Relaxed structures from a DFT study of the (30-35)[1-210] symmetric tilt grain boundary in hcp Ru

They can include metastable forms and reference structures, such as a clean host or a free molecule. Learned potentials proposed many of the starting structures, and made any amorphous part.

One form of the boundary (Ru98), relaxed in r2SCAN:
98
Lattice="2.7041 0 0 -1.3521 17.3381 0 0 0 28.5094" pbc="T T T"
Ru 1.352 7.723 0.22
Ru 1.352 16.752 0.403
Ru 1.352 14.132 0.655
Ru 0 5.64 1.104
Ru 0 3.015 1.447
Ru 0 12.019 1.511
Ru 0 9.367 1.859
Ru 1.352 0.958 2.361
Ru 0 15.717 2.376
Ru 1.352 7.285 2.795
Ru 1.352 4.651 3.163
Ru 1.352 13.599 3.183
Ru 1.352 10.977 3.515
Ru 0 2.586 4.057
Ru 0 8.897 4.444
Ru 1.352 17.316 4.514
Ru 0 6.267 4.829
Ru 0 15.127 4.833
Ru 0 12.57 5.177
Ru 1.352 4.206 5.849
Ru 1.352 1.586 6.149
Ru 1.352 10.535 6.103
Ru 1.352 7.933 6.501
Ru 1.352 14.209 6.824
Ru 0 16.422 6.992
Ru 0 5.916 7.408
Ru 0 12.191 7.76
Ru 0 3.28 7.992
Ru 0 9.569 8.105
Ru 0 0.763 8.324
Ru 1.352 7.579 9.164
Ru 1.352 14.102 9.346
Ru 1.352 5.076 9.461
Ru 1.352 11.283 9.75
Ru 0 16.331 9.908
Ru 1.352 1.686 10.337
Ru 0 9.288 10.651
Ru 0 3.74 11.205
Ru 0 12.875 11.214
Ru 0 6.45 11.356
Ru 1.352 14.933 11.908
Ru 0 0.114 11.964
Ru 1.352 8.463 12.602
Ru 1.352 11.064 12.586
Ru 1.352 2.154 12.946
Ru 1.352 4.814 13.161
Ru 0 13.218 13.678
Ru 0 15.832 13.927
Ru 0 6.864 14.089
Ru 0 9.615 14.475
Ru 0 0.586 14.658
Ru 0 3.207 14.909
Ru 1.352 11.698 15.358
Ru 1.352 14.323 15.701
Ru 1.352 5.319 15.765
Ru 1.352 7.971 16.113
Ru 1.352 1.621 16.63
Ru 0 16.381 16.616
Ru 0 10.053 17.05
Ru 0 3.739 17.438
Ru 0 12.688 17.418
Ru 0 6.362 17.77
Ru 1.352 14.752 18.312
Ru 1.352 8.441 18.698
Ru 0 0.022 18.769
Ru 1.352 2.212 19.088
Ru 1.352 11.072 19.084
Ru 1.352 4.768 19.431
Ru 0 13.132 20.103
Ru 0 6.803 20.358
Ru 0 15.752 20.403
Ru 0 9.406 20.756
Ru 0 3.129 21.078
Ru 1.352 0.916 21.247
Ru 1.352 11.422 21.663
Ru 1.352 5.147 22.014
Ru 1.352 14.058 22.247
Ru 1.352 7.769 22.359
Ru 1.352 16.575 22.579
Ru 0 9.759 23.419
Ru 0 3.236 23.6
Ru 0 12.262 23.716
Ru 0 6.055 24.005
Ru 1.352 1.007 24.163
Ru 0 15.652 24.591
Ru 1.352 8.05 24.905
Ru 1.352 4.463 25.468
Ru 1.352 13.598 25.459
Ru 1.352 10.888 25.61
Ru 0 2.405 26.163
Ru 1.352 17.224 26.219
Ru 0 6.274 26.841
Ru 0 8.875 26.856
Ru 0 15.184 27.201
Ru 0 12.524 27.416
Ru 1.352 4.121 27.933
Ru 1.352 1.506 28.181
Ru 1.352 10.474 28.343

One form of the boundary (Ru94), relaxed in r2SCAN:
94
Lattice="2.7041 0 0 -1.3521 17.3381 0 0 0 27.3811" pbc="T T T"
Ru 0 3.201 0.288
Ru 1.352 11.624 0.355
Ru 0 0.573 0.747
Ru 0 9.552 1.294
Ru 0 6.917 1.596
Ru 0 15.858 1.646
Ru 0 13.256 2.015
Ru 1.352 2.18 2.418
Ru 1.352 4.774 2.369
Ru 1.352 11.183 2.947
Ru 1.352 8.538 3.317
Ru 0 0.123 3.374
Ru 1.352 14.847 3.727
Ru 0 6.405 4.092
Ru 0 3.678 4.302
Ru 0 12.77 4.635
Ru 0 10.117 4.928
Ru 1.352 1.648 5.135
Ru 0 16.393 5.42
Ru 1.352 5.203 5.91
Ru 1.352 7.842 5.991
Ru 1.352 14.382 6.483
Ru 1.352 11.839 6.629
Ru 0 0.633 7.105
Ru 0 3.233 7.125
Ru 0 9.756 7.369
Ru 0 6.113 7.833
Ru 0 15.968 8.113
Ru 0 13.261 8.558
Ru 1.352 8.095 8.75
Ru 1.352 1.803 8.997
Ru 1.352 11.049 9.175
Ru 1.352 4.343 9.309
Ru 1.352 14.973 10.134
Ru 0 6.359 10.366
Ru 0 0.115 10.602
Ru 0 8.998 10.735
Ru 0 2.728 11.057
Ru 0 13.256 11.474
Ru 1.352 11.023 11.664
Ru 1.352 4.738 11.976
Ru 0 15.751 12.338
Ru 1.352 7.343 12.38
Ru 1.352 1.044 12.674
Ru 0 9.377 13.313
Ru 0 11.942 13.633
Ru 0 3.094 13.656
Ru 0 5.714 14.045
Ru 1.352 14.137 13.978
Ru 1.352 16.765 14.438
Ru 1.352 7.786 14.985
Ru 1.352 1.48 15.337
Ru 1.352 10.422 15.287
Ru 1.352 4.082 15.705
Ru 0 12.564 16.059
Ru 0 15.158 16.109
Ru 0 6.155 16.638
Ru 0 8.8 17.007
Ru 1.352 17.215 17.064
Ru 0 2.491 17.417
Ru 1.352 10.933 17.783
Ru 1.352 13.66 17.993
Ru 1.352 4.568 18.326
Ru 1.352 7.221 18.619
Ru 0 15.69 18.826
Ru 1.352 0.945 19.11
Ru 0 12.136 19.601
Ru 0 9.496 19.682
Ru 0 2.956 20.173
Ru 0 5.499 20.32
Ru 1.352 14.105 20.815
Ru 1.352 16.705 20.796
Ru 1.352 7.582 21.06
Ru 1.352 11.225 21.524
Ru 1.352 1.37 21.804
Ru 1.352 4.077 22.248
Ru 0 9.243 22.441
Ru 0 15.535 22.688
Ru 0 6.289 22.865
Ru 0 12.995 22.999
Ru 0 2.366 23.824
Ru 1.352 10.979 24.057
Ru 1.352 17.223 24.292
Ru 1.352 8.34 24.426
Ru 1.352 14.611 24.748
Ru 1.352 4.083 25.164
Ru 0 6.315 25.355
Ru 0 12.6 25.666
Ru 1.352 1.587 26.028
Ru 0 9.995 26.07
Ru 0 16.294 26.365
Ru 1.352 7.961 27.004
Ru 1.352 5.396 27.323
Ru 1.352 14.244 27.347

One form of the boundary (Ru96), relaxed in r2SCAN:
96
Lattice="2.7041 0 0 -1.3521 17.3381 0 0 0 27.9992" pbc="T T T"
Ru 1.352 11.6 0.29
Ru 0 0.596 0.756
Ru 0 3.182 0.779
Ru 0 9.52 1.251
Ru 0 6.891 1.603
Ru 0 15.862 1.619
Ru 0 13.233 1.97
Ru 1.352 4.764 2.459
Ru 1.352 2.123 2.68
Ru 1.352 11.131 2.903
Ru 1.352 8.493 3.291
Ru 0 0.06 3.429
Ru 1.352 14.802 3.693
Ru 0 6.398 4.162
Ru 0 3.671 4.455
Ru 0 12.715 4.583
Ru 0 10.045 4.895
Ru 1.352 1.642 5.298
Ru 0 16.411 5.433
Ru 1.352 5.211 6.034
Ru 1.352 7.811 6.055
Ru 1.352 14.382 6.275
Ru 1.352 11.753 6.61
Ru 0 0.593 7.264
Ru 0 3.22 7.321
Ru 0 9.659 7.356
Ru 0 6.056 8.009
Ru 0 15.888 8.095
Ru 0 13.294 8.164
Ru 1.352 8.061 8.899
Ru 1.352 1.752 9.184
Ru 1.352 10.712 9.313
Ru 1.352 4.305 9.523
Ru 1.352 14.936 10.115
Ru 0 12.675 10.451
Ru 0 6.359 10.58
Ru 0 8.995 10.929
Ru 0 0.055 10.953
Ru 0 2.684 11.29
Ru 1.352 11.008 11.948
Ru 1.352 4.726 12.199
Ru 1.352 13.614 12.357
Ru 1.352 7.344 12.63
Ru 0 15.79 12.616
Ru 1.352 1.032 12.975
Ru 0 9.395 13.579
Ru 0 3.105 13.924
Ru 0 12.027 13.946
Ru 0 5.738 14.289
Ru 1.352 14.156 14.779
Ru 1.352 16.742 14.756
Ru 1.352 7.818 15.251
Ru 1.352 1.476 15.618
Ru 1.352 10.447 15.603
Ru 1.352 4.105 15.97
Ru 0 12.574 16.459
Ru 0 15.215 16.68
Ru 0 6.207 16.902
Ru 0 8.845 17.29
Ru 1.352 17.278 17.429
Ru 0 2.537 17.692
Ru 1.352 10.94 18.162
Ru 1.352 13.667 18.454
Ru 1.352 4.623 18.582
Ru 1.352 7.293 18.895
Ru 0 15.696 19.297
Ru 1.352 0.927 19.432
Ru 0 12.127 20.034
Ru 0 9.528 20.055
Ru 0 2.956 20.275
Ru 0 5.586 20.609
Ru 1.352 14.118 21.32
Ru 1.352 16.746 21.264
Ru 1.352 7.679 21.356
Ru 1.352 11.282 22.008
Ru 1.352 1.45 22.095
Ru 1.352 4.044 22.164
Ru 0 9.277 22.899
Ru 0 15.586 23.183
Ru 0 6.626 23.313
Ru 0 13.033 23.522
Ru 0 2.402 24.115
Ru 1.352 4.663 24.451
Ru 1.352 10.979 24.58
Ru 1.352 8.343 24.929
Ru 1.352 17.283 24.952
Ru 1.352 14.654 25.289
Ru 0 6.33 25.948
Ru 0 12.612 26.198
Ru 0 3.725 26.356
Ru 1.352 1.548 26.616
Ru 0 9.994 26.63
Ru 0 16.306 26.975
Ru 1.352 7.943 27.578
Ru 1.352 5.311 27.945
Ru 1.352 14.233 27.924

The cleaved cell (Ru96, net moment 1.7 μB), relaxed in r2SCAN:
96
Lattice="2.7041 0 0 -1.3521 17.3381 0 0 0 40.9992" pbc="T T F"
Ru 0.001 5.824 6.478
Ru 1.353 7.866 7.26
Ru 1.353 10.536 7.628
Ru 1.353 1.638 7.855
Ru 1.353 4.251 8.026
Ru 0.001 12.675 8.403
Ru 1.353 15.05 8.551
Ru 0.001 6.316 8.907
Ru 0.001 8.935 9.229
Ru 0.001 0.048 9.385
Ru 0.001 2.655 9.756
Ru 1.353 10.998 10.09
Ru 1.353 13.552 10.453
Ru 1.353 4.705 10.635
Ru 1.353 7.334 10.973
Ru 0.001 15.694 11.06
Ru 1.353 1.006 11.43
Ru 0.001 9.421 11.833
Ru 0.001 12.023 12.13
Ru 0.001 3.091 12.34
Ru 0.001 5.731 12.655
Ru 1.353 14.153 12.946
Ru 1.353 16.739 13.135
Ru 1.353 7.839 13.566
Ru 1.353 10.466 13.852
Ru 1.353 1.472 14.03
Ru 1.353 4.122 14.358
Ru 0.001 12.565 14.683
Ru 0.001 15.182 14.928
Ru 0.001 6.234 15.244
Ru 0.001 8.868 15.587
Ru 1.353 17.241 15.78
Ru 0.001 2.535 16.063
Ru 1.353 10.968 16.423
Ru 1.353 13.648 16.697
Ru 1.353 4.641 16.938
Ru 1.353 7.33 17.222
Ru 0.001 15.668 17.575
Ru 1.353 0.91 17.779
Ru 0.001 9.544 18.33
Ru 0.001 12.142 18.314
Ru 0.001 2.945 18.624
Ru 0.001 5.599 18.959
Ru 1.353 16.722 19.549
Ru 1.353 7.714 19.673
Ru 1.353 14.111 19.652
Ru 1.353 11.317 20.304
Ru 1.353 1.428 20.437
Ru 1.353 4.034 20.495
Ru 0.001 9.313 21.208
Ru 0.001 15.616 21.504
Ru 0.001 6.665 21.631
Ru 0.001 13.061 21.829
Ru 0.001 2.436 22.441
Ru 1.353 4.7 22.766
Ru 1.353 11.014 22.888
Ru 1.353 8.379 23.241
Ru 1.353 17.319 23.267
Ru 1.353 14.685 23.612
Ru 0.001 6.368 24.257
Ru 0.001 12.643 24.505
Ru 0.001 3.764 24.676
Ru 1.353 1.583 24.944
Ru 0.001 10.028 24.938
Ru 0.001 16.336 25.298
Ru 1.353 7.979 25.887
Ru 1.353 14.256 26.24
Ru 1.353 5.344 26.254
Ru 1.353 11.63 26.597
Ru 0.001 0.62 27.083
Ru 0.001 3.218 27.097
Ru 0.001 9.554 27.553
Ru 0.001 6.944 27.91
Ru 0.001 15.875 27.948
Ru 0.001 13.248 28.276
Ru 1.353 4.814 28.775
Ru 1.353 2.162 28.986
Ru 1.353 11.148 29.224
Ru 1.353 8.503 29.595
Ru 0.001 0.063 29.731
Ru 1.353 14.792 30.012
Ru 0.001 6.425 30.481
Ru 0.001 3.782 30.786
Ru 0.001 12.721 30.894
Ru 0.001 10.077 31.246
Ru 1.353 1.674 31.553
Ru 0.001 16.4 31.78
Ru 1.353 8.049 32.205
Ru 1.353 5.332 32.444
Ru 1.353 14.304 32.629
Ru 1.353 11.705 32.969
Ru 0.001 3.195 33.214
Ru 0.001 0.561 33.507
Ru 0.001 9.644 33.724
Ru 0.001 15.847 34.249
Ru 0.001 13.25 34.521

The cleaved cell (Ru96, net moment 0.1 μB), relaxed in r2SCAN:
96
Lattice="2.7041 0 0 -1.3521 17.3381 0 0 0 40.9992" pbc="T T F"
Ru 0.001 12.758 6.864
Ru 1.353 15.068 6.924
Ru 0.001 6.23 7.42
Ru 0.001 8.873 7.719
Ru 1.353 17.318 7.898
Ru 0.001 2.589 8.21
Ru 1.353 10.977 8.398
Ru 1.353 13.541 8.847
Ru 1.353 4.675 8.975
Ru 1.353 7.28 9.298
Ru 0.001 15.711 9.459
Ru 1.353 1.009 9.833
Ru 0.001 9.379 10.197
Ru 0.001 11.986 10.487
Ru 0.001 3.052 10.732
Ru 0.001 5.698 11.054
Ru 1.353 14.084 11.347
Ru 1.353 16.695 11.552
Ru 1.353 7.786 11.909
Ru 1.353 10.418 12.217
Ru 1.353 1.441 12.426
Ru 1.353 4.085 12.733
Ru 0.001 12.535 13.067
Ru 0.001 15.155 13.318
Ru 0.001 6.201 13.631
Ru 0.001 8.845 13.953
Ru 1.353 17.205 14.184
Ru 0.001 2.499 14.449
Ru 1.353 10.929 14.797
Ru 1.353 13.595 15.07
Ru 1.353 4.612 15.321
Ru 1.353 7.303 15.596
Ru 0.001 15.626 15.965
Ru 1.353 0.879 16.177
Ru 0.001 9.506 16.709
Ru 0.001 12.105 16.697
Ru 0.001 2.919 17.005
Ru 0.001 5.572 17.34
Ru 1.353 16.686 17.935
Ru 1.353 14.074 18.026
Ru 1.353 7.684 18.051
Ru 1.353 11.281 18.685
Ru 1.353 1.395 18.824
Ru 1.353 4.005 18.878
Ru 0.001 9.281 19.591
Ru 0.001 15.582 19.896
Ru 0.001 6.633 20.008
Ru 0.001 13.026 20.223
Ru 0.001 2.388 20.826
Ru 1.353 4.664 21.149
Ru 1.353 10.98 21.267
Ru 1.353 8.34 21.621
Ru 1.353 17.277 21.657
Ru 1.353 14.645 21.993
Ru 0.001 6.329 22.638
Ru 0.001 12.605 22.899
Ru 0.001 3.719 23.049
Ru 1.353 1.543 23.343
Ru 0.001 9.996 23.319
Ru 0.001 16.297 23.69
Ru 1.353 7.944 24.263
Ru 1.353 5.302 24.636
Ru 1.353 14.221 24.626
Ru 1.353 11.594 24.989
Ru 0.001 0.571 25.476
Ru 0.001 3.174 25.464
Ru 0.001 9.518 25.934
Ru 0.001 6.898 26.285
Ru 0.001 15.817 26.345
Ru 0.001 13.199 26.685
Ru 1.353 4.761 27.142
Ru 1.353 2.104 27.364
Ru 1.353 11.119 27.619
Ru 1.353 8.495 27.945
Ru 0.001 0.022 28.149
Ru 1.353 14.78 28.402
Ru 0.001 6.369 28.853
Ru 0.001 3.694 29.128
Ru 0.001 12.686 29.301
Ru 0.001 10.048 29.655
Ru 1.353 1.595 29.93
Ru 0.001 16.325 30.169
Ru 1.353 7.957 30.523
Ru 1.353 5.294 30.816
Ru 1.353 14.292 31.031
Ru 1.353 11.673 31.365
Ru 0.001 3.201 31.713
Ru 0.001 0.589 31.987
Ru 0.001 9.55 32.262
Ru 0.001 6.917 32.597
Ru 0.001 15.817 32.681
Ru 0.001 13.198 33.028
Ru 1.353 4.797 33.294
Ru 1.353 2.121 33.569
Ru 1.353 11.149 33.826
Ru 1.353 8.49 34.135
